Relaxed crystal structures

Fe2Pt (Fd-3m), relaxed in r2SCAN:
{"group": "Fd-3m", "origin": 2, "cell": {"a": 6.776}, "sites": [["Pt", "8a", 0.125, 0.125, 0.125], ["Fe", "16d", 0.5, 0.5, 0.5]]}

Fe3Cu (Pm-3m), relaxed in r2SCAN:
{"group": "Pm-3m", "cell": {"a": 3.621}, "sites": [["Fe", "3c", 0, 0.5, 0.5], ["Cu", "1a", 0, 0, 0]]}
